Relaxed structures: P63/mmc Ta4AlC3(0001) on P63/mmc WS2(0001)

1 cell of Ta4AlC3(0001) on 1 of WS2(0001), with [1-210] along [11-20]; the film is strained by +1.6% and +1.6% in the plane and −1.3% along its normal. The learned potential PET-MAD placed the film on the substrate, for up to three pairs of terminations. DFT then relaxed up to 6 Å on each side of the interface, with the rest of the substrate held and the rest of the film rigid, and the same atoms of each slab alone.

The strained slab of P63/mmc Ta4AlC3(0001) alone (1 Al, 3 C and 4 Ta atoms), relaxed in r2SCAN+rVV10:
8
Lattice="3.1674 0 0 -1.5837 2.7431 0 0 0 23.04" pbc="T T F"
Ta -1.545 2.716 6.681
C 0.03 1.806 7.818
Ta 1.61 0.894 9.104
C -1.558 2.724 10.438
Ta 0.023 1.812 11.739
C 1.604 0.897 13.013
Ta -1.567 2.726 14.18
Al 0.026 1.813 16.35

The interface (1 Al, 3 C, 8 S, 4 Ta and 4 W atoms), relaxed in r2SCAN+rVV10:
20
Lattice="3.1674 0 0 -1.5837 2.7431 0 0 0 48" pbc="T T F"
S 1.585 0.913 7.209
W -0.001 1.827 8.77
S 1.584 0.914 10.333
S 0 1.829 13.385
W 1.584 0.914 14.947
S 0 1.829 16.509
S 1.584 0.914 19.595
W 0 1.829 21.157
S 1.584 0.914 22.719
S -0.004 1.839 25.739
W 1.579 0.926 27.307
S -0.003 1.839 28.912
Al 0 1.841 31.282
Ta 1.585 0.927 33.374
C 0.004 0.011 34.569
Ta 0.009 1.837 35.825
C 1.587 0.925 37.134
Ta 0.005 0.013 38.441
C 0.004 1.843 39.71
Ta 1.587 0.929 40.885

The strained slab of P63/mmc Ta4AlC3(0001) alone (1 Al, 3 C and 4 Ta atoms), relaxed in r2SCAN+rVV10:
8
Lattice="3.1674 0 0 -1.5837 2.7431 0 0 0 23.04" pbc="T T F"
Al 0.01 1.836 6.622
Ta 1.587 0.927 8.829
C 0.001 0.013 10.022
Ta 0.009 1.837 11.285
C 1.587 0.926 12.6
Ta 0.005 0.013 13.908
C 0.004 1.844 15.176
Ta 1.587 0.93 16.351
